Relaxed point defects in Si3O6S (P1)

Each is one defect in a periodic cell, named by the atoms that it adds and removes. Nearby atoms may have rearranged, and its site needn't be the most stable one. Unless it was free, the lattice is the bulk crystal's, which may come from another functional.

One S vacancy (O48S7Si24, charge +2), loosely relaxed in r2SCAN:
79
Lattice="1.4432 2.2659 9.5941 11.9702 0.0438 0.0897 -5.6059 10.7501 -0.1094" pbc="T T T"
O 4.622 4.628 0.102
Si 5.348 6.055 0.117
Si 3.746 3.277 0.185
S 6.146 10.03 0.547
O 2.133 8.613 0.626
O 0.017 4.734 0.821
O 8.201 0.383 1.298
Si -1.958 7.939 1.34
Si 7.884 1.972 1.451
O 6.117 6.293 1.508
O 8.458 7.52 1.471
S 0.47 0.857 1.574
O 3.84 2.658 1.675
Si 2.191 9.686 1.819
O 6.408 2.185 2.03
O -1.041 6.825 2.058
O -1.808 9.329 2.159
Si -0.297 5.41 2.251
Si 7.499 6.519 2.303
O 8.997 2.586 2.469
O 8.223 5.098 2.542
O 0.773 9.763 2.559
Si 4.97 2.258 2.758
O 3.352 9.293 2.881
O 1.09 5.635 3.037
O -1.251 4.396 3.086
Si -0.71 9.99 3.15
Si 9.164 4.006 3.255
O 4.593 0.82 3.394
S 11.409 1.06 3.485
O 7.158 7.213 3.725
O 5.05 3.35 3.931
Si 1.829 5.881 4.445
O 2.56 7.319 4.446
Si 3.43 8.66 4.37
S 7 10.591 4.483
O -0.801 9.299 4.599
O 2.915 4.709 4.667
O 4.993 8.349 4.682
O 8.752 3.812 4.796
Si 6.071 7.153 4.917
Si 4.456 4.384 5.01
O 5.334 5.737 4.973
O 2.9 9.745 5.431
O 0.729 5.827 5.625
O 8.926 1.526 6.089
Si -1.229 9.081 6.129
Si 8.585 3.106 6.229
O 6.835 7.48 6.298
O 9.17 8.682 6.259
S 7.148 11.063 6.439
O 4.526 3.74 6.489
Si 2.936 10.83 6.614
O 7.1 3.323 6.784
O -0.332 7.941 6.823
S 12.343 2.254 7.031
Si 0.412 6.529 7.044
O -1.061 10.458 6.963
Si 8.213 7.683 7.112
O 9.659 3.746 7.274
O 8.926 6.266 7.369
O 1.521 10.871 7.365
Si 5.684 3.374 7.557
O 4.114 10.455 7.673
O 1.795 6.76 7.832
O -0.555 5.528 7.879
Si 0.039 11.106 7.964
Si 9.858 5.154 8.067
O -0.248 12.686 8.108
O 7.867 8.42 8.505
O 5.764 4.484 8.714
S 11.682 2.216 8.946
Si 2.552 7.03 9.227
O 3.287 8.464 9.191
Si 4.157 9.807 9.167
O -0.058 10.404 9.407
O 3.639 5.859 9.46
O 5.71 9.513 9.513
O 9.462 4.948 9.61

One S vacancy (O48S7Si24, charge -2), loosely relaxed in r2SCAN:
79
Lattice="1.4432 2.2659 9.5941 11.9702 0.0438 0.0897 -5.6059 10.7501 -0.1094" pbc="T T T"
O 4.852 4.527 0.142
O 4.013 7.043 0.086
Si 3.796 3.303 0.232
Si 5.294 6.075 0.187
O 8.185 2.789 0.321
S 1.241 0.994 0.415
O 2.057 8.831 0.392
O 0.061 4.579 0.991
Si -2.005 7.86 1.301
O 8.13 0.432 1.532
O 8.461 7.352 1.534
O 6.061 6.313 1.584
Si 7.882 2.007 1.696
O 3.802 2.749 1.749
Si 2.131 9.655 1.776
O -0.983 6.8 1.963
O 6.34 2.254 2.113
O -1.865 9.246 2.102
Si -0.289 5.392 2.341
Si 7.415 6.524 2.43
O 0.682 9.657 2.486
O 3.2 8.946 2.716
Si 4.887 2.22 2.817
O 8.853 2.618 2.83
O 8.084 5.098 2.81
O 1.07 5.69 3.142
Si -0.782 9.9 3.098
O -1.339 4.516 3.2
O -1.053 11.48 3.216
Si 9.114 4.059 3.503
S 5.264 10.375 3.548
O 7.057 7.296 3.798
O 4.887 3.17 4.104
Si 3.571 8.814 4.326
Si 1.867 6.069 4.51
O 2.4 7.557 4.537
O -0.89 9.194 4.544
O 3.059 4.981 4.656
S 6.903 10.343 4.766
O 5.642 5.478 4.986
S 1.342 1.382 5.109
O 8.846 3.957 5.084
Si 4.472 4.371 5.09
Si 6.07 7.036 5.056
O 4.76 7.934 5.056
O 2.796 9.895 5.3
O 0.792 5.829 5.704
Si -1.252 9.035 6.104
O 8.846 1.594 6.313
O 9.189 8.584 6.339
O 6.887 7.277 6.423
Si 8.532 3.163 6.453
S 12.261 2.548 6.573
O 4.418 3.803 6.604
Si 2.913 10.813 6.6
O 6.97 3.356 6.787
O -0.308 7.935 6.814
O -1.032 10.445 6.852
Si 0.404 6.51 7.102
Si 8.181 7.726 7.257
O 1.505 10.788 7.405
Si 5.587 3.366 7.632
O 9.418 3.812 7.634
O 4.05 10.221 7.596
O 8.911 6.386 7.769
O -0.598 5.549 7.925
Si 0.005 11.057 7.929
O 1.734 6.772 7.964
O -0.233 12.634 8.107
Si 9.842 5.201 8.33
S 6.686 12.326 8.339
O 7.74 8.6 8.541
O 5.769 4.444 8.809
S -3.459 12.246 9.131
Si 4.018 9.816 9.158
Si 2.501 7.075 9.338
O -0.194 10.31 9.343
O 3.809 6.16 9.427
O 2.946 8.627 9.371

One S vacancy (O48S7Si24, charge +1, atomic moments summing to 0.6 μB), loosely relaxed in r2SCAN:
79
Lattice="1.4432 2.2659 9.5941 11.9702 0.0438 0.0897 -5.6059 10.7501 -0.1094" pbc="T T T"
O 4.639 4.601 0.126
Si 5.332 6.048 0.122
Si 3.742 3.268 0.212
S 6.418 10.115 0.473
O 2.114 8.608 0.612
O -0.005 4.695 0.843
O 8.161 0.376 1.315
Si -1.979 7.931 1.337
S 0.633 1.065 1.459
Si 7.863 1.959 1.459
O 6.081 6.318 1.519
O 8.448 7.494 1.49
O 3.816 2.66 1.708
Si 2.179 9.673 1.814
O 6.382 2.19 2.034
O -1.028 6.832 2.034
O -1.828 9.323 2.153
Si -0.327 5.4 2.26
Si 7.459 6.528 2.325
O 8.957 2.6 2.471
O 8.157 5.095 2.568
O 0.752 9.729 2.552
Si 4.956 2.247 2.778
O 3.323 9.253 2.876
O -1.314 4.435 3.101
O 1.059 5.604 3.053
Si -0.723 9.969 3.146
Si 9.114 4.005 3.269
O -1.015 11.55 3.291
S 11.705 1.21 3.361
O 7.124 7.233 3.737
O 5.033 3.327 3.964
Si 3.393 8.65 4.374
S 7.499 10.861 4.418
Si 1.804 5.867 4.455
O 2.501 7.315 4.457
O -0.826 9.271 4.591
O 2.914 4.716 4.662
O 4.933 8.325 4.725
O 8.706 3.809 4.809
Si 6.043 7.172 4.934
Si 4.45 4.389 5.023
O 5.343 5.728 4.977
O 2.829 9.738 5.416
O 0.715 5.79 5.645
O 8.867 1.513 6.09
Si -1.237 9.053 6.128
Si 8.562 3.093 6.241
O 6.809 7.475 6.319
O 9.187 8.61 6.269
S 7.129 11.113 6.336
O 4.502 3.764 6.513
Si 2.897 10.816 6.605
O 7.073 3.323 6.8
O -0.295 7.943 6.815
S 0.796 2.355 6.927
O -1.089 10.44 6.947
Si 0.396 6.507 7.055
Si 8.191 7.662 7.124
O 9.638 3.727 7.276
O 8.873 6.228 7.382
O 1.483 10.859 7.367
Si 5.66 3.368 7.57
O 4.059 10.414 7.661
O -0.598 5.544 7.891
O 1.778 6.712 7.855
Si 0 11.094 7.953
Si 9.826 5.126 8.072
O -0.289 12.674 8.098
O 7.864 8.397 8.524
O 5.741 4.456 8.75
S 11.961 2.17 8.864
Si 2.528 7.013 9.247
O 3.226 8.462 9.213
Si 4.122 9.794 9.155
O -0.109 10.396 9.396
O 3.644 5.871 9.474
O 5.663 9.464 9.502
O 9.427 4.931 9.615

One S vacancy (O48S7Si24, charge -1, atomic moments summing to 0.6 μB), loosely relaxed in r2SCAN:
79
Lattice="1.4432 2.2659 9.5941 11.9702 0.0438 0.0897 -5.6059 10.7501 -0.1094" pbc="T T T"
S -5.027 10.188 -0.086
O 4.767 4.509 0.121
O 4.077 7.055 0.07
O 8.045 2.782 0.234
Si 5.309 6.025 0.175
Si 3.756 3.259 0.268
O 2.08 8.716 0.528
S 0.313 1.165 0.922
O 0.01 4.559 0.945
Si -1.978 7.85 1.285
O 8.134 0.417 1.441
O 8.485 7.347 1.521
Si 7.843 1.99 1.619
O 6.079 6.262 1.567
O 3.773 2.758 1.802
Si 2.164 9.675 1.818
O -0.962 6.793 1.962
O -1.804 9.265 2.037
O 6.315 2.203 2.088
Si -0.326 5.35 2.308
Si 7.432 6.513 2.405
O 0.735 9.694 2.566
O 8.836 2.604 2.729
Si 4.891 2.227 2.839
O 8.071 5.089 2.811
O 3.27 9.098 2.84
O 1.039 5.583 3.132
Si -0.773 9.917 3.093
O -1.367 4.487 3.176
O -1.066 11.492 3.244
Si 9.091 4.015 3.46
S 5.711 11.385 3.479
O 7.068 7.332 3.746
O 4.98 3.219 4.101
Si 3.329 8.647 4.387
Si 1.775 5.885 4.531
O -0.926 9.184 4.517
S 7.294 10.732 4.469
O 2.313 7.401 4.567
O 2.999 4.858 4.691
O 4.798 8.17 4.824
O 8.804 3.876 5.033
O 5.494 5.633 4.959
Si 6.031 7.155 4.97
Si 4.48 4.384 5.09
S 1.936 1.562 5.334
O 2.821 9.843 5.337
O 0.712 5.71 5.732
Si -1.264 9.013 6.077
O 8.872 1.543 6.289
O 9.191 8.532 6.321
Si 8.578 3.116 6.43
O 6.79 7.429 6.362
S 0.616 2.43 6.639
O 4.497 3.839 6.611
Si 2.917 10.79 6.631
O -0.262 7.936 6.738
O -1.058 10.413 6.847
O 7.044 3.341 6.872
Si 0.376 6.498 7.099
Si 8.142 7.686 7.196
O 1.49 10.785 7.386
O 9.551 3.758 7.545
Si 5.632 3.341 7.648
O 8.783 6.257 7.591
O 4.034 10.221 7.654
O 1.737 6.746 7.921
Si -0.014 11.029 7.91
O -0.665 5.639 7.969
O -0.28 12.606 8.079
Si 9.788 5.183 8.258
S 6.824 12.072 8.318
O 7.782 8.497 8.544
O 5.716 4.343 8.901
Si 4.044 9.765 9.204
Si 2.491 7.002 9.318
O -0.184 10.276 9.321
O 3.732 5.992 9.424
O 3.035 8.52 9.376

One interstitial Si atom (O48S8Si25, charge +2), loosely relaxed in r2SCAN:
81
Lattice="1.4432 2.2659 9.5941 11.9702 0.0438 0.0897 -5.6059 10.7501 -0.1094" pbc="T T T"
Si 3.809 3.241 0.1
O 4.734 4.542 0.105
Si 5.278 6.059 0.14
O 4.052 7.106 0.094
O 8.035 2.838 0.235
S 6.516 10.08 0.532
O 2.003 8.693 0.599
S 1.283 0.922 0.863
O 0.18 4.269 0.943
Si -0.604 2.578 1.143
Si -1.988 7.814 1.111
O 8.101 0.434 1.359
O 6.093 6.284 1.504
O 8.474 7.376 1.467
Si 7.719 1.986 1.564
O 3.645 2.661 1.611
O -0.982 6.626 1.615
Si 2.138 9.718 1.835
O -1.699 9.179 1.904
O 6.172 2.146 1.95
Si -0.34 5.319 2.221
Si 7.422 6.552 2.364
Si 4.755 2.179 2.712
O 0.755 9.786 2.65
O 8.65 2.572 2.761
O 8.075 5.146 2.826
O 3.313 9.228 2.833
S 0.842 1.945 2.875
O -1.405 4.281 2.861
Si -0.801 9.898 3.037
O 0.939 5.584 3.116
O -1.238 11.455 3.141
Si 9.011 3.998 3.418
O 7.049 7.397 3.684
O 4.814 3.217 3.931
S 11.374 1.064 4.02
Si 3.324 8.675 4.355
O -1.039 9.127 4.425
Si 1.731 5.922 4.498
O 2.315 7.414 4.458
O 2.885 4.824 4.664
O 5.4 5.656 4.761
O 4.813 8.237 4.775
Si 5.997 7.15 4.889
O 8.985 3.876 5.01
Si 4.414 4.395 4.953
O 2.846 9.855 5.338
S 6.737 10.745 5.378
O 0.661 5.784 5.7
Si -1.357 9.043 5.996
S -3.858 11.969 6.097
O 9.017 1.533 6.282
O 6.751 7.349 6.298
O 9.08 8.617 6.263
Si 8.633 3.102 6.388
O 4.514 3.857 6.473
Si 2.906 10.809 6.63
O 7.059 3.252 6.686
O -0.389 7.975 6.727
O -1.094 10.488 6.667
Si 0.288 6.565 7.059
Si 8.08 7.704 7.14
S 0.81 2.755 7.169
O 1.449 10.893 7.297
Si 5.665 3.349 7.487
O 9.512 3.786 7.559
O 8.799 6.325 7.568
O 3.943 10.195 7.714
Si -0.074 11.088 7.768
O 1.65 6.828 7.906
O -0.665 5.637 7.978
O -0.372 12.662 7.977
Si 9.751 5.227 8.247
O 7.675 8.553 8.454
O 5.835 4.383 8.714
S 6.375 12.842 8.89
O -0.3 10.288 9.143
O 3.763 5.911 9.168
Si 2.589 6.986 9.176
Si 3.999 9.773 9.267
O 3.028 8.475 9.505

One interstitial Si atom (O48S8Si25, charge -2), relaxed in r2SCAN:
81
Lattice="1.4432 2.2659 9.5941 11.9702 0.0438 0.0897 -5.6059 10.7501 -0.1094" pbc="T T T"
O 2.196 3.797 0.009
Si 5.315 5.985 0.014
O 8.179 2.736 0.083
S 6.235 9.597 0.106
Si 3.688 3.289 0.301
O 2.24 8.783 0.366
O -0.155 4.703 0.808
Si -2.018 7.924 1.277
O 8.162 0.444 1.41
O 6.054 6.236 1.422
Si 7.886 2.022 1.495
O 8.435 7.44 1.472
Si 2.249 9.658 1.711
O 3.822 2.855 1.85
O 6.345 2.303 1.869
O -1.024 6.861 1.981
O -1.818 9.312 2.077
S -3.977 11.152 2.137
Si -0.384 5.403 2.249
Si 7.351 6.592 2.306
O 0.774 9.583 2.369
O 8.817 2.697 2.623
S 0.315 2.031 2.705
Si 5.007 2.264 2.772
O 8.031 5.196 2.754
O 3.316 9.1 2.76
O 1.023 5.541 3.008
Si -0.652 9.908 3.027
O -1.425 4.548 3.137
O -0.822 11.499 3.144
Si 9.018 4.095 3.394
O 6.905 7.446 3.597
O 5.174 3.198 4.067
Si -4.33 11.706 4.137
Si 1.872 5.903 4.341
O 2.351 7.408 4.281
Si 3.345 8.754 4.371
O 3.11 4.868 4.454
O -0.792 9.206 4.464
S 4.594 10.869 4.622
O 5.619 5.577 4.834
Si 6.01 7.138 4.912
O 8.685 3.915 4.95
Si 4.551 4.381 4.974
O 4.669 7.996 4.983
O 2.349 9.627 5.38
S 6.428 10.53 5.448
S 2.717 1.648 5.502
O 0.882 5.701 5.611
Si -1.16 8.996 6.012
O -2.705 8.518 6.118
O 6.914 7.333 6.23
O 8.376 1.628 6.265
Si 8.441 3.211 6.381
Si 2.895 10.765 6.45
O 4.495 3.939 6.533
O -0.238 7.844 6.656
O -0.928 10.35 6.834
S 1.201 2.899 7.015
O 7.04 3.74 6.982
Si 0.494 6.45 6.978
Si 8.249 7.647 7.063
O 9.613 3.719 7.377
O 8.975 6.255 7.442
O 4.057 10.238 7.483
O 1.603 10.69 7.523
Si 5.588 3.434 7.615
O -0.512 5.523 7.832
O 1.824 6.733 7.845
Si 0.094 11.034 7.878
O -0.183 12.629 7.876
Si 9.921 5.127 8.103
S 6.59 12.533 8.208
O 7.843 8.405 8.425
O 5.45 4.282 8.972
Si 4.065 9.797 9.028
Si 2.45 7.094 9.283
O 3.007 8.601 9.303
O -0.213 10.409 9.334
O 5.524 9.248 9.422
O 6.194 6.73 9.574

One interstitial Si atom (O48S8Si25, charge -4), relaxed in r2SCAN:
81
Lattice="1.4432 2.2659 9.5941 11.9702 0.0438 0.0897 -5.6059 10.7501 -0.1094" pbc="T T T"
Si 5.197 5.869 0.09
O 3.989 6.964 0.11
O 7.848 2.851 0.183
Si 3.661 3.003 0.223
S 2.487 1.071 0.463
O 1.97 8.611 0.542
S 9.884 0.828 0.56
O -0.07 4.657 0.785
S 6.575 9.228 1.093
O 6.103 6.015 1.428
O 8.596 7.076 1.368
Si -2.009 7.88 1.372
O 1.715 11.111 1.391
Si 8.037 1.875 1.523
Si 5.91 11.025 1.702
O 4.08 3.011 1.824
Si 1.893 9.589 1.817
S 1.128 1.693 1.88
O -0.895 6.858 1.956
Si -0.303 5.383 2.2
O 6.625 2.481 2.327
Si 7.431 6.385 2.253
O -2.047 9.147 2.369
O 0.536 9.245 2.641
O 9.019 2.557 2.669
Si 5.123 2.307 2.814
O 8.088 5.009 2.796
O 3.114 9.232 2.821
O 1.096 5.558 2.986
O -0.851 11.492 3.01
O -1.322 4.53 3.084
Si -0.849 9.902 3.16
Si 9.165 3.968 3.38
O 7.085 7.221 3.595
S 5.307 11.329 3.793
O 4.921 3.075 4.238
Si 3.319 8.653 4.306
Si 1.751 5.858 4.429
O 2.383 7.339 4.449
O 4.823 8.181 4.614
O 2.909 4.779 4.663
O 5.373 5.624 4.74
O -0.953 9.486 4.714
Si 6.007 7.107 4.777
S 6.984 10.648 4.898
O 8.998 3.832 4.973
Si 4.411 4.355 5.045
S 1.763 1.453 5.422
O 2.814 9.718 5.407
O 0.598 5.82 5.555
O 8.741 1.5 6.238
O 6.749 7.348 6.183
Si -1.349 9.065 6.201
Si 8.555 3.097 6.319
O 9.125 8.521 6.3
O 6.987 3.405 6.512
O 4.481 4.014 6.619
Si 2.885 10.749 6.639
S 0.868 2.554 6.833
O -0.335 7.935 6.758
Si 0.283 6.457 7.005
Si 8.037 7.638 7.107
O -1.175 10.344 7.162
O 1.448 10.665 7.384
Si 5.707 3.44 7.501
O 8.71 6.225 7.484
O 9.384 3.708 7.552
O 4.06 10.316 7.661
O 1.669 6.634 7.809
O 11.188 5.637 7.924
O 5.448 1.915 7.952
Si 0 11.085 7.978
Si 9.672 5.147 8.226
O 7.608 8.463 8.414
O 6.045 4.42 8.712
O 2.928 8.538 9.13
Si 2.456 6.991 9.179
Si 4.008 9.736 9.176
O 3.723 6.074 9.357
O 6.06 6.682 9.504
O -0.075 10.605 9.506

One interstitial Si atom (O48S8Si25, charge +1, atomic moments summing to 0.6 μB), relaxed in r2SCAN:
81
Lattice="1.4432 2.2659 9.5941 11.9702 0.0438 0.0897 -5.6059 10.7501 -0.1094" pbc="T T T"
O 4.078 7.168 0.024
O 4.687 4.582 0.06
Si 5.267 6.083 0.12
O 8.012 2.773 0.216
Si 3.758 3.279 0.207
O 2.043 8.734 0.539
S 6.256 10.194 0.512
Si 11.342 1.68 0.957
O 0.071 4.507 0.996
Si -2.028 7.892 1.189
O 8.175 0.428 1.445
O 6.045 6.311 1.507
O 8.424 7.431 1.476
Si 7.823 1.997 1.61
O 3.771 2.751 1.735
O -1.012 6.798 1.798
Si 2.136 9.698 1.825
O -1.809 9.301 1.948
O 6.301 2.162 2.092
Si -0.36 5.413 2.277
Si 7.394 6.559 2.35
O 0.717 9.756 2.573
O 8.835 2.638 2.703
Si 4.865 2.226 2.81
O 8.033 5.134 2.752
O 3.26 9.135 2.848
S 0.495 1.895 2.985
Si -0.811 9.934 3.05
O -1.404 4.54 3.136
O 0.965 5.728 3.131
O -1.153 11.504 3.231
Si 9.046 4.076 3.42
O 7.028 7.381 3.692
S 6.069 11.105 3.774
O 4.944 3.241 4.055
Si 3.322 8.672 4.398
O -1.004 9.146 4.439
Si 1.751 5.899 4.522
O 2.882 4.755 4.621
O 2.417 7.361 4.613
O 5.324 5.737 4.836
O 4.856 8.351 4.793
Si 5.988 7.201 4.914
O 8.779 3.918 4.991
Si 4.411 4.42 5.01
O 2.785 9.872 5.324
S 7.274 10.733 5.521
O 0.714 5.717 5.746
S 2 1.534 5.814
Si -1.288 9.004 6.014
O 8.91 1.568 6.227
O 6.766 7.409 6.305
O 9.174 8.514 6.299
Si 8.547 3.136 6.376
O 4.463 3.921 6.548
Si 2.868 10.839 6.609
O -0.268 7.963 6.698
O -1.085 10.442 6.72
O 7.005 3.311 6.791
S 0.698 2.818 7.036
Si 0.34 6.529 7.091
Si 8.102 7.681 7.165
O 1.443 10.894 7.345
O 9.506 3.777 7.505
Si 5.601 3.38 7.567
O 8.718 6.266 7.603
O 3.965 10.261 7.652
Si -0.084 11.084 7.815
O -0.713 5.652 7.941
O 1.678 6.756 7.959
O -0.408 12.656 7.974
Si 9.734 5.196 8.239
S 6.245 12.421 8.283
O 7.719 8.555 8.469
O 5.725 4.376 8.826
Si 4.007 9.795 9.199
O -0.301 10.331 9.216
Si 2.496 7.005 9.316
O 3.684 5.919 9.391
O 3.062 8.505 9.392
S 2.649 3.049 9.547

One interstitial Si atom (O48S8Si25, charge -1, atomic moments summing to 0.6 μB), loosely relaxed in r2SCAN:
81
Lattice="1.4432 2.2659 9.5941 11.9702 0.0438 0.0897 -5.6059 10.7501 -0.1094" pbc="T T T"
O 2.163 3.758 0.048
Si 5.307 5.993 0.01
O 8.132 2.691 0.065
Si 3.674 3.288 0.313
O 2.22 8.754 0.394
O -0.153 4.758 0.804
Si -2.042 7.956 1.302
O 8.203 0.423 1.416
O 6.036 6.268 1.419
Si 7.889 1.997 1.497
O 8.413 7.463 1.49
Si 2.22 9.653 1.725
O 6.351 2.227 1.918
O 3.835 2.846 1.857
O -1.028 6.912 1.998
O -1.865 9.35 2.105
S -3.978 11.263 2.134
Si -0.395 5.449 2.248
Si 7.332 6.598 2.316
O 0.737 9.645 2.367
O 8.835 2.709 2.588
O 8.007 5.199 2.75
S 0.39 2.187 2.776
Si 5.003 2.252 2.797
O 3.268 9.078 2.788
O 1.012 5.575 3.013
O -1.436 4.58 3.125
Si -0.683 9.924 3.056
O -0.905 11.512 3.232
Si 9.011 4.104 3.375
O 6.89 7.466 3.601
O 5.149 3.193 4.09
Si -4.419 11.691 4.136
Si 1.852 5.892 4.361
O 2.342 7.393 4.358
Si 3.323 8.738 4.396
O 3.078 4.837 4.46
O -0.795 9.191 4.481
S 4.627 10.898 4.56
O 5.588 5.599 4.821
O 8.678 3.903 4.93
Si 6.001 7.152 4.919
Si 4.539 4.398 4.977
O 4.675 8.036 5.003
O 2.371 9.639 5.412
S 6.405 10.48 5.441
S 2.658 1.655 5.612
O 0.858 5.659 5.623
Si -1.159 8.967 6.031
O -2.714 8.517 6.126
O 8.333 1.621 6.229
O 6.912 7.33 6.236
Si 8.429 3.205 6.36
O 4.483 3.948 6.536
Si 2.836 10.784 6.496
S 1.33 2.791 6.705
O -0.255 7.807 6.681
O -0.939 10.339 6.836
O 7.04 3.746 6.982
Si 0.481 6.412 6.994
Si 8.254 7.623 7.067
O 9.625 3.676 7.354
O 8.988 6.229 7.42
O 4.062 10.326 7.482
Si 5.587 3.448 7.613
O 1.575 10.696 7.573
O -0.507 5.449 7.838
O 1.815 6.691 7.854
Si 0.058 11.047 7.894
O 5.391 1.891 7.964
Si 9.909 5.089 8.093
S 6.86 12.386 8.176
O 7.856 8.381 8.434
O 5.445 4.288 8.974
Si 4.08 9.812 9.012
O 3.069 8.571 9.23
Si 2.456 7.087 9.277
O 5.573 9.326 9.383
O -0.263 10.452 9.355
S 8.213 11.813 9.416
O 6.143 6.76 9.58

One interstitial Si atom (O48S8Si25, charge -3, atomic moments summing to 0.6 μB), loosely relaxed in r2SCAN:
81
Lattice="1.4432 2.2659 9.5941 11.9702 0.0438 0.0897 -5.6059 10.7501 -0.1094" pbc="T T T"
Si 5.208 5.885 0.078
O 4.008 6.985 0.083
O 7.847 2.866 0.162
Si 3.656 3.054 0.227
S 2.441 1.081 0.541
S 10.036 1.065 0.531
O 1.989 8.617 0.56
O -0.063 4.662 0.783
S 6.527 9.251 1.134
O 6.1 6.029 1.423
O 8.577 7.099 1.371
Si -2.008 7.867 1.388
O 1.848 11.109 1.386
Si 8.01 1.915 1.514
Si 5.899 11.059 1.71
O 4.022 3.051 1.837
Si 1.911 9.588 1.837
S 1.162 1.714 1.984
O -0.919 6.834 1.998
O 6.565 2.477 2.237
Si -0.312 5.359 2.209
Si 7.431 6.376 2.252
O -2.053 9.144 2.376
O 0.532 9.291 2.634
O 8.95 2.516 2.731
Si 5.088 2.323 2.791
O 8.095 4.992 2.761
O 3.115 9.215 2.85
O 1.084 5.533 3.004
O 4.706 0.761 3.064
O -1.321 4.466 3.072
Si -0.863 9.925 3.149
Si 9.15 3.954 3.387
O 7.082 7.199 3.6
S 5.266 11.371 3.827
O 4.933 3.064 4.235
Si 3.304 8.629 4.335
Si 1.754 5.828 4.438
O 2.368 7.316 4.479
O 4.816 8.17 4.62
O 2.911 4.742 4.662
O -0.966 9.561 4.715
O 5.372 5.614 4.761
Si 6.004 7.097 4.784
S 6.864 10.536 4.792
O 8.97 3.857 4.982
Si 4.419 4.341 5.052
S 1.803 1.315 5.25
O 2.815 9.705 5.432
O 0.62 5.74 5.586
O 8.748 1.507 6.222
O 6.745 7.363 6.185
Si -1.348 9.079 6.188
Si 8.552 3.103 6.329
O 9.12 8.539 6.277
O 6.991 3.398 6.57
O 4.475 3.99 6.626
Si 2.878 10.761 6.643
O -0.324 7.932 6.682
S 1.137 2.338 6.775
Si 0.29 6.47 6.992
Si 8.045 7.644 7.093
O -1.184 10.327 7.193
O 1.44 10.695 7.384
Si 5.693 3.428 7.528
O 9.427 3.71 7.536
O 8.715 6.225 7.453
O 4.06 10.357 7.67
O -0.777 5.617 7.826
O 1.668 6.664 7.801
O 5.406 1.913 7.997
Si -0.007 11.08 8.001
Si 9.681 5.161 8.206
O 7.632 8.465 8.41
O 5.998 4.412 8.745
O 2.942 8.553 9.129
Si 2.454 7.015 9.172
Si 4.017 9.754 9.175
O 3.707 6.07 9.337
O 6.061 6.698 9.497
O -0.054 10.587 9.526

One interstitial O atom (O49S8Si24, charge +2), loosely relaxed in r2SCAN:
81
Lattice="1.4432 2.2659 9.5941 11.9702 0.0438 0.0897 -5.6059 10.7501 -0.1094" pbc="T T T"
O 4.575 4.565 0.125
Si 5.3 6.001 0.142
Si 3.684 3.233 0.209
S 6.498 9.7 0.412
O 2.1 8.579 0.617
O -0.04 4.719 0.835
O 8.168 0.345 1.345
Si -2.036 7.893 1.287
Si 7.832 1.922 1.457
O 6.043 6.256 1.549
O 8.372 7.521 1.513
O 3.769 2.616 1.708
Si 2.167 9.637 1.824
S -4.136 11.159 1.795
O 6.346 2.138 2.023
O -1.114 6.81 2.043
O -1.819 9.33 2.016
Si -0.368 5.404 2.258
Si 7.417 6.51 2.347
S 0.35 2.036 2.381
O 8.919 2.581 2.481
O 8.166 5.101 2.575
O 0.741 9.703 2.563
Si 4.924 2.202 2.769
O 3.299 9.205 2.898
O -1.317 4.369 3.083
O 1.01 5.608 3.061
Si -0.755 9.923 3.099
O -4.143 10.322 3.24
Si 9.085 3.992 3.28
O -1.076 11.502 3.269
S 10.99 1.076 3.668
O 7.081 7.209 3.762
O 5.004 3.275 3.958
Si 3.356 8.606 4.401
Si 1.772 5.831 4.463
O 2.452 7.286 4.501
O -0.942 9.175 4.507
O 2.888 4.676 4.631
S 6.815 10.765 4.562
O 4.896 8.273 4.749
O 8.686 3.784 4.818
Si 4.419 4.339 5.014
O 5.317 5.673 4.991
Si 6.009 7.119 4.967
O 2.83 9.726 5.43
O 0.701 5.707 5.665
S -3.653 12.102 5.772
O 8.842 1.492 6.099
Si -1.285 9.002 6.07
Si 8.538 3.075 6.258
O 6.774 7.423 6.35
O 9.123 8.629 6.286
O 4.46 3.692 6.497
Si 2.897 10.793 6.632
O -0.353 7.879 6.75
O 7.048 3.301 6.819
O -1.044 10.411 6.831
S 1.038 2.701 6.883
Si 0.364 6.47 7.05
Si 8.163 7.641 7.14
O 9.627 3.703 7.28
O 8.88 6.217 7.377
O 1.5 10.824 7.422
Si 5.621 3.317 7.567
O 4.083 10.406 7.667
O 1.744 6.715 7.847
O -0.604 5.502 7.916
Si -0.016 11.035 7.917
Si 9.81 5.104 8.077
O -0.327 12.614 8.084
O 7.842 8.346 8.557
O 5.654 4.404 8.752
S 6.652 12.885 8.931
Si 2.497 7.007 9.238
O 3.238 8.43 9.194
Si 4.124 9.773 9.159
O -0.214 10.285 9.329
O 3.566 5.819 9.515
O 5.657 9.444 9.532
O 9.403 4.896 9.618
